Relaxed structures: R-3 MnTiO3(0001) on Fm-3m PbSe(111)

3 cells of MnTiO3(0001) on 4 of PbSe(111), with [01-10] along [10-1]; the film is strained by −1.9% and −1.9% in the plane and +1.0% along its normal. The learned potential PET-MAD placed the film on the substrate, for up to three pairs of terminations. DFT then relaxed up to 6 Å on each side of the interface, with the rest of the substrate held and the rest of the film rigid, and the same atoms of each slab alone.

The interface (24 Mn, 72 O, 28 Pb, 28 Se and 24 Ti atoms), relaxed in r2SCAN+rVV10:
176
Lattice="-8.6904 0 0 4.3452 -7.5261 0 0 0 56" pbc="T T F"
Pb -0.105 -5.079 6.527
Pb -2.277 -1.316 6.527
Se 2.083 -6.323 7.903
Se -0.09 -2.56 7.903
Se -2.109 -6.227 8.022
Se -4.281 -2.464 8.022
Pb -2.231 -3.79 9.702
Pb -4.404 -0.027 9.702
Pb 2.162 -3.775 9.839
Pb -0.011 -0.012 9.839
Se -4.397 -5.048 11.528
Se -6.569 -1.284 11.528
Se 0.054 -4.984 11.596
Se -2.119 -1.221 11.596
Pb -2.173 -6.272 13.338
Pb 2.173 -6.272 13.338
Pb -4.345 -2.509 13.338
Pb 0 -2.509 13.338
Se -2.173 -3.763 15.112
Se 2.173 -3.763 15.112
Se -4.345 0 15.112
Se 0 0 15.112
Pb -4.345 -5.017 16.886
Pb 0 -5.017 16.886
Pb -6.518 -1.254 16.886
Pb -2.173 -1.254 16.886
Se -2.173 -6.272 18.66
Se 2.173 -6.272 18.66
Se -4.345 -2.509 18.66
Se 0 -2.509 18.66
Pb -2.173 -3.763 20.433
Pb 2.173 -3.763 20.433
Pb -4.345 0 20.433
Pb 0 0 20.433
Se -4.345 -5.017 22.207
Se 0 -5.017 22.207
Se -6.518 -1.254 22.207
Se -2.173 -1.254 22.207
Pb -2.173 -6.272 23.981
Pb 2.173 -6.272 23.981
Pb -4.345 -2.509 23.981
Pb 0 -2.509 23.981
Se -8.676 -0.013 25.687
Se -4.386 -0.003 25.709
Se -6.491 -3.802 25.817
Se -2.16 -3.706 25.797
Pb -4.355 -5.03 27.489
Pb -6.537 -1.266 27.478
Pb -2.111 -1.319 27.465
Pb 0.146 -4.911 27.683
Se -4.37 -2.565 29.108
Se -0.034 -2.481 29.251
Se -2.088 -6.451 29.542
Se 2.287 -5.768 29.571
Pb -2.205 -3.755 30.622
Pb -3.874 -0.105 30.687
Mn 1.976 -4.605 31.846
Mn -2.507 -7.125 31.967
O 0.423 -5.576 32.828
O -3.992 -3.07 32.84
O -0.754 -3.057 32.827
O -6.795 -2.858 32.841
O -2.467 -0.22 32.823
O -5.171 -5.451 32.874
O -2.432 -5.33 32.889
O -8.304 -0.547 32.879
O -5.218 -0.448 32.875
Mn -2.373 -2.099 33.403
Ti 3.414 -7.079 33.687
Ti -0.907 -4.673 33.733
Ti -5.348 -2.125 33.684
Ti -3.883 -4.628 34.133
Ti 0.526 -2.139 34.094
Ti 0.503 -7.093 34.168
O -2.36 -3.869 35.034
O -3.94 -1.267 35.015
O -0.925 -1.221 34.991
O 2.001 -6.459 35.103
O -4.032 -6.272 35.084
O -0.837 -6.161 35.11
O 0.327 -3.756 35.093
O -5.182 -3.642 35.096
O -6.693 -1.448 35.071
Mn -2.412 -7.141 36.02
Mn 1.947 -4.611 36.016
Mn -2.402 -2.117 36.147
Mn 3.384 -7.12 36.673
Mn -0.945 -4.617 36.686
Mn -5.309 -2.12 36.67
O -2.506 -5.604 37.645
O 0.671 -5.469 37.645
O -5.379 -5.296 37.646
O -6.851 -3.095 37.645
O -3.675 -2.961 37.645
O -1.033 -2.787 37.646
O -2.506 -0.587 37.645
O -8.02 -0.452 37.645
O -5.379 -0.278 37.646
Ti 0.493 -7.128 38.492
Ti -3.852 -4.62 38.492
Ti 0.493 -2.111 38.492
Ti -2.405 -7.128 39.039
Ti 1.941 -4.62 39.039
Ti -2.405 -2.111 39.039
O -0.879 -6.453 39.885
O 1.762 -6.278 39.885
O -3.752 -6.145 39.886
O -5.224 -3.944 39.885
O -2.583 -3.769 39.885
O 0.593 -3.636 39.886
O -0.879 -1.435 39.885
O -6.928 -1.261 39.885
O -3.752 -1.127 39.886
Mn 3.389 -7.128 40.814
Mn -0.957 -4.62 40.814
Mn -5.302 -2.111 40.814
Mn 0.492 -7.129 41.476
Mn -3.853 -4.62 41.476
Mn 0.492 -2.112 41.476
O -5.403 -5.604 42.405
O -2.226 -5.469 42.405
O 0.415 -5.296 42.406
O -1.057 -3.095 42.405
O -6.571 -2.961 42.405
O -3.93 -2.787 42.406
O -5.403 -0.587 42.405
O -2.226 -0.452 42.405
O -8.275 -0.278 42.406
Ti -2.404 -7.128 43.252
Ti 1.941 -4.62 43.252
Ti -2.404 -2.111 43.252
Ti 3.389 -7.128 43.799
Ti -0.956 -4.62 43.799
Ti -5.301 -2.111 43.799
O -3.776 -6.453 44.645
O -1.135 -6.278 44.645
O 2.041 -6.145 44.645
O 0.569 -3.944 44.645
O -5.48 -3.769 44.645
O -2.304 -3.636 44.645
O -3.776 -1.435 44.645
O -1.135 -1.261 44.645
O -6.649 -1.127 44.645
Mn 0.491 -7.127 45.564
Mn -3.854 -4.619 45.564
Mn 0.491 -2.11 45.564
Mn -2.406 -7.128 46.118
Mn 1.939 -4.619 46.118
Mn -2.406 -2.111 46.118
O 0.415 -5.572 47.06
O -5.162 -5.461 47.062
O -2.469 -5.332 47.06
O -3.93 -3.063 47.06
O -0.817 -2.952 47.062
O -6.814 -2.823 47.06
O -8.276 -0.554 47.06
O -5.162 -0.444 47.062
O -2.469 -0.315 47.06
Ti 3.387 -7.13 47.93
Ti -0.958 -4.621 47.93
Ti -5.304 -2.112 47.93
Ti 0.489 -7.129 48.436
Ti -3.856 -4.621 48.436
Ti 0.489 -2.112 48.436
O 1.989 -6.47 49.269
O -4.033 -6.247 49.27
O -0.827 -6.156 49.27
O -2.356 -3.961 49.269
O 0.312 -3.738 49.27
O -5.172 -3.647 49.27
O -6.701 -1.453 49.269
O -4.033 -1.229 49.27
O -0.827 -1.138 49.27
Mn -2.405 -7.128 49.642
Mn 1.94 -4.619 49.642
Mn -2.405 -2.111 49.642

The strained slab of R-3 MnTiO3(0001) alone (24 Mn, 72 O and 24 Ti atoms), relaxed in r2SCAN+rVV10:
120
Lattice="-8.6904 0 0 4.3452 -7.5261 0 0 0 30.24" pbc="T T F"
Mn -2.399 -7.127 6.381
Mn 1.946 -4.618 6.38
Mn -2.399 -2.109 6.38
O 0.358 -5.587 6.848
O -5.111 -5.509 6.848
O -2.444 -5.266 6.848
O -3.987 -3.078 6.848
O -0.766 -3 6.848
O -6.789 -2.758 6.848
O -8.332 -0.569 6.848
O -5.111 -0.492 6.848
O -2.443 -0.249 6.848
Ti 3.395 -7.127 7.735
Ti -0.95 -4.618 7.735
Ti -5.296 -2.109 7.735
Ti 0.498 -7.127 8.152
Ti -3.847 -4.618 8.152
Ti 0.498 -2.109 8.152
O 2 -6.437 9.074
O -4.001 -6.263 9.074
O -0.85 -6.17 9.074
O -2.345 -3.928 9.074
O 0.344 -3.755 9.075
O -5.196 -3.662 9.075
O -6.69 -1.419 9.074
O -4.001 -1.246 9.075
O -0.85 -1.153 9.075
Mn -2.399 -7.127 10.032
Mn 1.946 -4.618 10.032
Mn -2.399 -2.109 10.032
Mn 3.394 -7.126 10.68
Mn -0.951 -4.618 10.68
Mn -5.296 -2.109 10.68
O -2.501 -5.602 11.617
O 0.675 -5.467 11.617
O -5.374 -5.293 11.617
O -6.847 -3.093 11.617
O -3.67 -2.958 11.617
O -1.029 -2.785 11.617
O -2.501 -0.584 11.617
O -8.015 -0.449 11.617
O -5.374 -0.276 11.617
Ti 0.497 -7.126 12.463
Ti -3.848 -4.617 12.463
Ti 0.498 -2.108 12.463
Ti -2.4 -7.126 13.01
Ti 1.945 -4.617 13.01
Ti -2.4 -2.108 13.01
O -0.874 -6.45 13.856
O 1.767 -6.276 13.856
O -3.748 -6.142 13.857
O -5.22 -3.942 13.856
O -2.578 -3.767 13.856
O 0.597 -3.634 13.857
O -0.875 -1.433 13.856
O -6.924 -1.258 13.856
O -3.748 -1.125 13.857
Mn 3.393 -7.126 14.786
Mn -0.952 -4.617 14.786
Mn -5.297 -2.109 14.786
Mn 0.497 -7.127 15.448
Mn -3.848 -4.618 15.448
Mn 0.497 -2.109 15.448
O -5.398 -5.602 16.377
O -2.222 -5.467 16.377
O 0.419 -5.293 16.377
O -1.053 -3.093 16.377
O -6.567 -2.958 16.377
O -3.926 -2.785 16.377
O -5.398 -0.584 16.377
O -2.222 -0.449 16.377
O -8.271 -0.276 16.377
Ti -2.399 -7.126 17.223
Ti 1.946 -4.617 17.223
Ti -2.399 -2.108 17.223
Ti 3.394 -7.126 17.77
Ti -0.952 -4.617 17.77
Ti -5.297 -2.108 17.77
O -3.771 -6.45 18.616
O -1.13 -6.276 18.616
O 2.046 -6.142 18.617
O 0.574 -3.942 18.616
O -5.475 -3.767 18.616
O -2.3 -3.634 18.617
O -3.771 -1.433 18.616
O -1.13 -1.258 18.616
O -6.645 -1.125 18.617
Mn 0.495 -7.125 19.535
Mn -3.85 -4.616 19.535
Mn 0.495 -2.108 19.535
Mn -2.401 -7.126 20.09
Mn 1.944 -4.617 20.09
Mn -2.401 -2.108 20.09
O 0.419 -5.569 21.032
O -5.157 -5.458 21.034
O -2.465 -5.33 21.032
O -3.926 -3.061 21.032
O -0.812 -2.95 21.034
O -6.81 -2.821 21.032
O -8.271 -0.552 21.032
O -5.157 -0.441 21.034
O -2.465 -0.312 21.032
Ti 3.391 -7.127 21.902
Ti -0.954 -4.619 21.902
Ti -5.299 -2.11 21.902
Ti 0.494 -7.127 22.408
Ti -3.851 -4.618 22.408
Ti 0.494 -2.11 22.408
O 1.994 -6.468 23.24
O -4.028 -6.244 23.242
O -0.823 -6.153 23.241
O -2.351 -3.959 23.24
O 0.317 -3.735 23.242
O -5.168 -3.645 23.241
O -6.696 -1.45 23.24
O -4.028 -1.227 23.242
O -0.823 -1.136 23.241
Mn -2.4 -7.126 23.614
Mn 1.945 -4.617 23.614
Mn -2.4 -2.108 23.614
